Relaxed structures from a DFT study of the reaction Si2H6(g) + H* → SiH3* + SiH4(g) (exchange with a surface group; the molecule's Si atom gives one of its own H atoms to the leaving group, and takes the surface's) at a surface Ge atom next to Si on H-covered Si(001)-2×1

They can include metastable forms and reference structures, such as a clean host or a free molecule. Learned potentials proposed many of the starting structures, and made any amorphous part.

A slab (GeH54Si113), relaxed in r2SCAN+rVV10 with the first 64 atoms held:
168
Lattice="15.3748 0 0 0 15.3748 0 0 0 27.5" pbc="T T F"
H 1.922 0.789 6
H 5.766 0.789 6
H 9.609 0.789 6
H 13.453 0.789 6
H 1.922 3.055 6
H 5.766 3.055 6
H 9.609 3.055 6
H 13.453 3.055 6
H 1.922 4.633 6
H 5.766 4.633 6
H 9.609 4.633 6
H 13.453 4.633 6
H 1.922 6.899 6
H 5.766 6.899 6
H 9.609 6.899 6
H 13.453 6.899 6
H 1.922 8.476 6
H 5.766 8.476 6
H 9.609 8.476 6
H 13.453 8.476 6
H 1.922 10.742 6
H 5.766 10.742 6
H 9.609 10.742 6
H 13.453 10.742 6
H 1.922 12.32 6
H 5.766 12.32 6
H 9.609 12.32 6
H 13.453 12.32 6
H 1.922 14.586 6
H 5.766 14.586 6
H 9.609 14.586 6
H 13.453 14.586 6
Si 1.922 1.922 6.968
Si 5.766 1.922 6.968
Si 9.609 1.922 6.968
Si 13.453 1.922 6.968
Si 1.922 5.766 6.968
Si 5.766 5.766 6.968
Si 9.609 5.766 6.968
Si 13.453 5.766 6.968
Si 1.922 9.609 6.968
Si 5.766 9.609 6.968
Si 9.609 9.609 6.968
Si 13.453 9.609 6.968
Si 1.922 13.453 6.968
Si 5.766 13.453 6.968
Si 9.609 13.453 6.968
Si 13.453 13.453 6.968
Si 0 1.922 8.327
Si 3.844 1.922 8.327
Si 7.687 1.922 8.327
Si 11.531 1.922 8.327
Si 0 5.766 8.327
Si 3.844 5.766 8.327
Si 7.687 5.766 8.327
Si 11.531 5.766 8.327
Si 0 9.609 8.327
Si 3.844 9.609 8.327
Si 7.687 9.609 8.327
Si 11.531 9.609 8.327
Si 0 13.453 8.327
Si 3.844 13.453 8.327
Si 7.687 13.453 8.327
Si 11.531 13.453 8.327
Si 3.878 0 9.685
Si 7.653 0 9.685
Si 11.563 -0.001 9.681
Si 15.344 -0.001 9.682
Si 3.877 3.843 9.685
Si 7.654 3.844 9.686
Si 11.563 3.843 9.683
Si 15.344 3.843 9.683
Si 3.879 7.687 9.686
Si 7.653 7.687 9.686
Si 11.561 7.688 9.684
Si 15.343 7.688 9.682
Si 3.877 11.531 9.684
Si 7.655 11.531 9.685
Si 11.564 11.531 9.683
Si 15.343 11.531 9.683
Si 1.923 -0.001 10.957
Si 9.609 -0.001 10.956
Si 1.923 3.843 10.96
Si 9.61 3.844 10.961
Si 1.922 7.688 10.957
Si 9.606 7.688 10.961
Si 1.922 11.531 10.958
Si 9.611 11.531 10.958
Si 5.765 0.003 11.131
Si 5.765 3.843 11.13
Si 13.454 3.843 11.12
Si 5.766 7.684 11.133
Si 13.452 7.692 11.119
Si 5.765 11.532 11.127
Si 13.454 11.532 11.122
Si 13.453 15.37 11.118
Si 1.923 1.92 12.274
Si 9.609 1.919 12.273
Si 1.922 5.767 12.274
Si 9.607 5.766 12.278
Si 1.921 9.609 12.273
Si 9.608 9.611 12.277
Si 1.922 13.453 12.274
Si 9.61 13.454 12.273
Si 5.765 1.924 12.538
Si 13.453 1.915 12.514
Si 5.763 5.76 12.539
Si 13.453 5.77 12.513
Si 5.763 9.611 12.53
Si 13.453 9.612 12.523
Si 5.765 13.454 12.53
Si 13.453 13.452 12.524
Si 0.101 1.915 13.756
Si 3.73 1.92 13.778
Si 7.801 1.915 13.775
Si 11.43 1.915 13.756
Si 7.797 5.746 13.775
Si 0.101 5.772 13.757
Si 3.729 5.767 13.778
Si 11.432 5.77 13.758
Si 0.107 9.61 13.765
Si 3.731 9.609 13.769
Si 7.795 9.631 13.766
Si 11.425 9.613 13.767
Si 0.108 13.452 13.765
Si 3.733 13.454 13.769
Si 7.798 13.459 13.767
Si 11.423 13.453 13.765
Si 0.711 -0.001 14.985
Si 10.82 -0.001 14.985
Si 0.684 3.843 14.97
Si 3.083 3.843 14.974
Si 8.446 3.832 14.975
Si 10.845 3.841 14.971
Si 0.71 7.688 14.985
Si 3.119 7.69 14.992
Ge 8.408 7.691 15.029
Si 10.854 7.688 14.992
Si 0.715 11.531 14.986
Si 3.123 11.531 14.988
Si 8.406 11.543 14.989
Si 10.814 11.534 14.988
Si 3.119 15.372 14.993
Si 8.413 15.372 14.992
H 5.763 2.132 16.313
H 5.761 5.535 16.287
H 0.171 0.001 16.377
H 11.361 0.002 16.377
H 0.155 3.843 16.366
H 3.558 3.843 16.391
H 7.969 3.833 16.391
H 11.374 3.84 16.368
H 0.17 7.686 16.377
H 3.649 7.697 16.388
H 11.403 7.687 16.38
H 0.178 11.531 16.379
H 3.658 11.531 16.382
H 7.869 11.54 16.382
H 11.352 11.536 16.38
H 3.649 15.366 16.388
H 7.881 15.366 16.387
H 7.86 7.697 16.463
Si 5.76 2.67 17.701
Si 5.767 5.019 17.683
H 6.964 2.147 18.398
H 4.551 2.153 18.392
H 6.978 5.547 18.363
H 4.565 5.554 18.375

A slab (GeH54Si113), relaxed in r2SCAN+rVV10 with the first 64 atoms held:
168
Lattice="15.3748 0 0 0 15.3748 0 0 0 27.5" pbc="T T F"
H 1.922 0.789 6
H 5.766 0.789 6
H 9.609 0.789 6
H 13.453 0.789 6
H 1.922 3.055 6
H 5.766 3.055 6
H 9.609 3.055 6
H 13.453 3.055 6
H 1.922 4.633 6
H 5.766 4.633 6
H 9.609 4.633 6
H 13.453 4.633 6
H 1.922 6.899 6
H 5.766 6.899 6
H 9.609 6.899 6
H 13.453 6.899 6
H 1.922 8.476 6
H 5.766 8.476 6
H 9.609 8.476 6
H 13.453 8.476 6
H 1.922 10.742 6
H 5.766 10.742 6
H 9.609 10.742 6
H 13.453 10.742 6
H 1.922 12.32 6
H 5.766 12.32 6
H 9.609 12.32 6
H 13.453 12.32 6
H 1.922 14.586 6
H 5.766 14.586 6
H 9.609 14.586 6
H 13.453 14.586 6
Si 1.922 1.922 6.968
Si 5.766 1.922 6.968
Si 9.609 1.922 6.968
Si 13.453 1.922 6.968
Si 1.922 5.766 6.968
Si 5.766 5.766 6.968
Si 9.609 5.766 6.968
Si 13.453 5.766 6.968
Si 1.922 9.609 6.968
Si 5.766 9.609 6.968
Si 9.609 9.609 6.968
Si 13.453 9.609 6.968
Si 1.922 13.453 6.968
Si 5.766 13.453 6.968
Si 9.609 13.453 6.968
Si 13.453 13.453 6.968
Si 0 1.922 8.327
Si 3.844 1.922 8.327
Si 7.687 1.922 8.327
Si 11.531 1.922 8.327
Si 0 5.766 8.327
Si 3.844 5.766 8.327
Si 7.687 5.766 8.327
Si 11.531 5.766 8.327
Si 0 9.609 8.327
Si 3.844 9.609 8.327
Si 7.687 9.609 8.327
Si 11.531 9.609 8.327
Si 0 13.453 8.327
Si 3.844 13.453 8.327
Si 7.687 13.453 8.327
Si 11.531 13.453 8.327
Si 3.876 0 9.683
Si 7.653 -0.001 9.682
Si 11.565 0 9.683
Si 15.342 0 9.683
Si 3.876 3.844 9.684
Si 7.657 3.845 9.685
Si 11.565 3.844 9.685
Si 15.342 3.844 9.684
Si 3.876 7.687 9.685
Si 7.656 7.686 9.685
Si 11.563 7.687 9.687
Si 15.341 7.687 9.685
Si 3.876 11.532 9.683
Si 7.654 11.532 9.683
Si 11.565 11.532 9.683
Si 15.343 11.532 9.683
Si 1.922 0 10.958
Si 1.922 3.845 10.96
Si 9.612 3.847 10.961
Si 1.921 7.686 10.959
Si 9.608 7.684 10.964
Si 1.922 11.532 10.958
Si 9.609 11.533 10.955
Si 9.608 15.372 10.953
Si 5.764 -0.001 11.123
Si 13.454 0 11.125
Si 5.766 3.843 11.124
Si 13.454 3.845 11.127
Si 5.767 7.687 11.127
Si 13.452 7.685 11.13
Si 5.765 11.533 11.123
Si 13.455 11.533 11.123
Si 1.921 1.922 12.274
Si 9.606 1.918 12.266
Si 1.919 5.766 12.278
Si 9.613 5.764 12.288
Si 1.921 9.609 12.273
Si 9.604 9.613 12.271
Si 1.922 13.453 12.274
Si 9.61 13.453 12.272
Si 5.764 1.919 12.523
Si 13.456 1.922 12.525
Si 5.765 5.764 12.528
Si 13.454 5.763 12.536
Si 5.763 9.613 12.525
Si 13.456 9.612 12.523
Si 5.765 13.453 12.526
Si 13.454 13.453 12.527
Si 0.11 1.922 13.769
Si 3.736 1.92 13.765
Si 7.794 1.914 13.761
Si 11.42 1.916 13.754
Si 7.793 5.745 13.77
Si 0.11 5.766 13.778
Si 3.735 5.766 13.767
Si 11.428 5.762 13.789
Si 0.109 9.61 13.768
Si 3.734 9.611 13.766
Si 7.792 9.632 13.762
Si 11.422 9.618 13.754
Si 0.11 13.453 13.767
Si 3.734 13.453 13.767
Si 7.796 13.458 13.764
Si 11.422 13.453 13.766
Si 0.718 0 14.988
Si 3.127 0 14.987
Si 8.405 0 14.985
Si 10.813 0.001 14.983
Si 0.727 3.841 14.989
Si 3.133 3.843 14.984
Si 8.397 3.827 14.988
Si 10.802 3.825 14.981
Si 0.72 7.691 14.992
Si 3.129 7.689 14.986
Ge 8.401 7.692 15.027
Si 10.844 7.703 14.986
Si 0.718 11.532 14.987
Si 3.126 11.532 14.987
Si 8.404 11.543 14.987
Si 10.812 11.532 14.985
H 0.183 -0.001 16.382
H 3.663 0.001 16.38
H 7.868 0.001 16.378
H 11.352 0.008 16.376
H 0.208 3.833 16.389
H 3.669 3.841 16.378
H 7.863 3.821 16.383
H 11.331 3.768 16.374
H 13.36 5.779 16.445
H 0.189 7.698 16.387
H 3.671 7.692 16.377
H 11.4 7.754 16.369
H 0.182 11.531 16.381
H 3.663 11.532 16.38
H 7.867 11.538 16.38
H 11.351 11.527 16.378
H 7.853 7.699 16.461
H 10.009 5.737 17.715
Si 13.193 5.416 17.878
H 13.388 3.951 18.016
Si 11.086 6.032 18.696
H 14.253 6.105 18.661
H 11.05 7.481 19.017
H 10.81 5.266 19.94

A slab (GeH54Si113), relaxed in r2SCAN+rVV10 with the first 64 atoms held:
168
Lattice="15.3748 0 0 0 15.3748 0 0 0 27.5" pbc="T T F"
H 1.922 0.789 6
H 5.766 0.789 6
H 9.609 0.789 6
H 13.453 0.789 6
H 1.922 3.055 6
H 5.766 3.055 6
H 9.609 3.055 6
H 13.453 3.055 6
H 1.922 4.633 6
H 5.766 4.633 6
H 9.609 4.633 6
H 13.453 4.633 6
H 1.922 6.899 6
H 5.766 6.899 6
H 9.609 6.899 6
H 13.453 6.899 6
H 1.922 8.476 6
H 5.766 8.476 6
H 9.609 8.476 6
H 13.453 8.476 6
H 1.922 10.742 6
H 5.766 10.742 6
H 9.609 10.742 6
H 13.453 10.742 6
H 1.922 12.32 6
H 5.766 12.32 6
H 9.609 12.32 6
H 13.453 12.32 6
H 1.922 14.586 6
H 5.766 14.586 6
H 9.609 14.586 6
H 13.453 14.586 6
Si 1.922 1.922 6.968
Si 5.766 1.922 6.968
Si 9.609 1.922 6.968
Si 13.453 1.922 6.968
Si 1.922 5.766 6.968
Si 5.766 5.766 6.968
Si 9.609 5.766 6.968
Si 13.453 5.766 6.968
Si 1.922 9.609 6.968
Si 5.766 9.609 6.968
Si 9.609 9.609 6.968
Si 13.453 9.609 6.968
Si 1.922 13.453 6.968
Si 5.766 13.453 6.968
Si 9.609 13.453 6.968
Si 13.453 13.453 6.968
Si 0 1.922 8.327
Si 3.844 1.922 8.327
Si 7.687 1.922 8.327
Si 11.531 1.922 8.327
Si 0 5.766 8.327
Si 3.844 5.766 8.327
Si 7.687 5.766 8.327
Si 11.531 5.766 8.327
Si 0 9.609 8.327
Si 3.844 9.609 8.327
Si 7.687 9.609 8.327
Si 11.531 9.609 8.327
Si 0 13.453 8.327
Si 3.844 13.453 8.327
Si 7.687 13.453 8.327
Si 11.531 13.453 8.327
Si 3.876 0 9.684
Si 7.654 0 9.684
Si 11.565 0 9.683
Si 15.342 0 9.684
Si 3.876 3.843 9.683
Si 7.655 3.844 9.684
Si 11.565 3.843 9.683
Si 15.342 3.843 9.683
Si 3.877 7.687 9.685
Si 7.655 7.687 9.685
Si 11.562 7.687 9.686
Si 15.341 7.687 9.684
Si 3.876 11.532 9.683
Si 7.655 11.531 9.684
Si 11.565 11.531 9.683
Si 15.343 11.531 9.683
Si 1.922 0 10.958
Si 9.61 0 10.956
Si 1.922 3.843 10.958
Si 9.611 3.843 10.957
Si 1.921 7.687 10.958
Si 9.607 7.687 10.963
Si 1.922 11.531 10.958
Si 9.611 11.532 10.956
Si 5.765 0 11.125
Si 13.453 0 11.125
Si 5.765 3.842 11.124
Si 13.454 3.842 11.124
Si 5.767 7.687 11.128
Si 13.452 7.687 11.127
Si 5.764 11.533 11.124
Si 13.454 11.532 11.124
Si 1.922 1.922 12.274
Si 9.61 1.921 12.272
Si 1.921 5.765 12.274
Si 9.608 5.762 12.277
Si 1.921 9.609 12.274
Si 9.608 9.613 12.275
Si 1.922 13.453 12.274
Si 9.61 13.454 12.273
Si 5.765 1.921 12.527
Si 13.453 1.921 12.527
Si 5.763 5.762 12.527
Si 13.453 5.763 12.527
Si 5.763 9.613 12.527
Si 13.453 9.612 12.526
Si 5.765 13.454 12.527
Si 13.453 13.453 12.527
Si 0.109 1.921 13.767
Si 3.734 1.922 13.768
Si 7.797 1.917 13.765
Si 11.421 1.921 13.765
Si 7.793 5.74 13.765
Si 0.109 5.765 13.768
Si 3.733 5.765 13.768
Si 11.423 5.759 13.769
Si 0.109 9.61 13.767
Si 3.733 9.61 13.768
Si 7.793 9.635 13.762
Si 11.424 9.616 13.767
Si 0.109 13.453 13.767
Si 3.734 13.453 13.768
Si 7.797 13.458 13.766
Si 11.421 13.452 13.767
Si 0.717 0 14.987
Si 3.126 0 14.987
Si 8.406 0 14.986
Si 10.814 0 14.986
Si 0.717 3.843 14.987
Si 3.125 3.843 14.988
Si 8.404 3.83 14.993
Si 10.813 3.838 14.992
Si 0.716 7.687 14.987
Si 3.125 7.687 14.987
Ge 8.399 7.689 15.015
Si 10.848 7.689 14.985
Si 0.717 11.531 14.987
Si 3.125 11.531 14.988
Si 8.404 11.544 14.992
Si 10.813 11.534 14.993
H 0.182 -0.001 16.38
H 3.661 0 16.381
H 7.869 0 16.379
H 11.35 0.001 16.379
H 0.181 3.843 16.381
H 3.661 3.844 16.381
H 7.861 3.827 16.384
H 11.358 3.829 16.382
H 0.18 7.687 16.38
H 3.661 7.688 16.381
H 7.824 7.692 16.439
H 11.416 7.691 16.365
H 0.181 11.531 16.381
H 3.661 11.532 16.381
H 7.861 11.543 16.383
H 11.355 11.539 16.384
H 9.741 5.813 17.548
H 9.565 9.499 17.716
Si 9.327 6.495 18.803
H 7.846 6.437 18.904
Si 10.073 8.711 18.87
H 11.557 8.764 18.861
H 9.906 5.749 19.95
H 9.587 9.35 20.121

A slab (GeH50Si112), relaxed in r2SCAN+rVV10 with the first 64 atoms held:
163
Lattice="15.3748 0 0 0 15.3748 0 0 0 27.5" pbc="T T F"
H 1.922 0.789 6
H 5.766 0.789 6
H 9.609 0.789 6
H 13.453 0.789 6
H 1.922 3.055 6
H 5.766 3.055 6
H 9.609 3.055 6
H 13.453 3.055 6
H 1.922 4.633 6
H 5.766 4.633 6
H 9.609 4.633 6
H 13.453 4.633 6
H 1.922 6.899 6
H 5.766 6.899 6
H 9.609 6.899 6
H 13.453 6.899 6
H 1.922 8.476 6
H 5.766 8.476 6
H 9.609 8.476 6
H 13.453 8.476 6
H 1.922 10.742 6
H 5.766 10.742 6
H 9.609 10.742 6
H 13.453 10.742 6
H 1.922 12.32 6
H 5.766 12.32 6
H 9.609 12.32 6
H 13.453 12.32 6
H 1.922 14.586 6
H 5.766 14.586 6
H 9.609 14.586 6
H 13.453 14.586 6
Si 1.922 1.922 6.968
Si 5.766 1.922 6.968
Si 9.609 1.922 6.968
Si 13.453 1.922 6.968
Si 1.922 5.766 6.968
Si 5.766 5.766 6.968
Si 9.609 5.766 6.968
Si 13.453 5.766 6.968
Si 1.922 9.609 6.968
Si 5.766 9.609 6.968
Si 9.609 9.609 6.968
Si 13.453 9.609 6.968
Si 1.922 13.453 6.968
Si 5.766 13.453 6.968
Si 9.609 13.453 6.968
Si 13.453 13.453 6.968
Si 0 1.922 8.327
Si 3.844 1.922 8.327
Si 7.687 1.922 8.327
Si 11.531 1.922 8.327
Si 0 5.766 8.327
Si 3.844 5.766 8.327
Si 7.687 5.766 8.327
Si 11.531 5.766 8.327
Si 0 9.609 8.327
Si 3.844 9.609 8.327
Si 7.687 9.609 8.327
Si 11.531 9.609 8.327
Si 0 13.453 8.327
Si 3.844 13.453 8.327
Si 7.687 13.453 8.327
Si 11.531 13.453 8.327
Si 3.876 0 9.683
Si 7.655 0 9.684
Si 11.565 0 9.684
Si 15.342 0 9.684
Si 3.876 3.843 9.684
Si 7.655 3.844 9.684
Si 11.565 3.843 9.683
Si 15.343 3.843 9.683
Si 3.877 7.687 9.685
Si 7.654 7.687 9.684
Si 11.562 7.687 9.685
Si 15.341 7.687 9.684
Si 3.877 11.531 9.684
Si 7.655 11.531 9.684
Si 11.565 11.532 9.683
Si 15.343 11.531 9.684
Si 1.922 0 10.958
Si 9.61 0 10.957
Si 1.922 3.844 10.958
Si 9.611 3.843 10.957
Si 1.921 7.687 10.959
Si 9.607 7.687 10.961
Si 1.923 11.531 10.958
Si 9.612 11.532 10.957
Si 5.764 0 11.124
Si 13.453 0 11.126
Si 5.765 3.843 11.125
Si 13.453 3.842 11.124
Si 5.766 7.687 11.127
Si 13.451 7.688 11.127
Si 5.765 11.531 11.126
Si 13.454 11.533 11.124
Si 1.921 1.922 12.275
Si 9.61 1.922 12.273
Si 1.921 5.765 12.274
Si 9.609 5.763 12.276
Si 1.922 9.609 12.275
Si 9.609 9.612 12.274
Si 1.922 13.453 12.274
Si 9.61 13.453 12.274
Si 5.764 1.921 12.526
Si 13.452 1.922 12.528
Si 5.763 5.765 12.528
Si 13.452 5.763 12.525
Si 5.764 9.61 12.528
Si 13.452 9.613 12.525
Si 5.765 13.454 12.527
Si 13.453 13.453 12.528
Si 0.109 1.922 13.768
Si 3.734 1.922 13.768
Si 7.796 1.917 13.764
Si 11.421 1.922 13.768
Si 7.796 5.748 13.762
Si 0.107 5.764 13.765
Si 3.733 5.766 13.769
Si 11.423 5.761 13.768
Si 0.107 9.611 13.766
Si 3.733 9.608 13.77
Si 7.796 9.627 13.761
Si 11.423 9.615 13.767
Si 0.109 13.453 13.767
Si 3.734 13.453 13.767
Si 7.796 13.458 13.765
Si 11.422 13.453 13.769
Si 0.717 -0.001 14.987
Si 3.126 -0.001 14.987
Si 8.405 0.001 14.986
Si 10.813 0.001 14.988
Si 0.717 3.844 14.987
Si 3.126 3.844 14.988
Si 8.401 3.834 14.987
Si 10.81 3.841 14.991
Si 0.711 7.687 14.983
Si 3.118 7.686 14.988
Ge 8.395 7.689 15.039
Si 10.843 7.688 14.985
Si 0.718 11.531 14.988
Si 3.126 11.531 14.988
Si 8.401 11.54 14.987
Si 10.809 11.533 14.99
H 0.182 -0.001 16.381
H 3.661 -0.001 16.381
H 7.867 0.001 16.379
H 11.348 0.002 16.382
H 0.18 3.845 16.381
H 3.662 3.846 16.382
H 7.861 3.831 16.38
H 11.344 3.843 16.385
H 0.175 7.686 16.377
H 3.64 7.686 16.386
H 11.386 7.69 16.377
H 0.182 11.532 16.381
H 3.663 11.531 16.381
H 7.861 11.538 16.379
H 11.345 11.532 16.384
H 6.104 7.726 17.278
Si 7.589 7.705 17.269
H 8.062 6.492 17.981
H 8.097 8.909 17.975
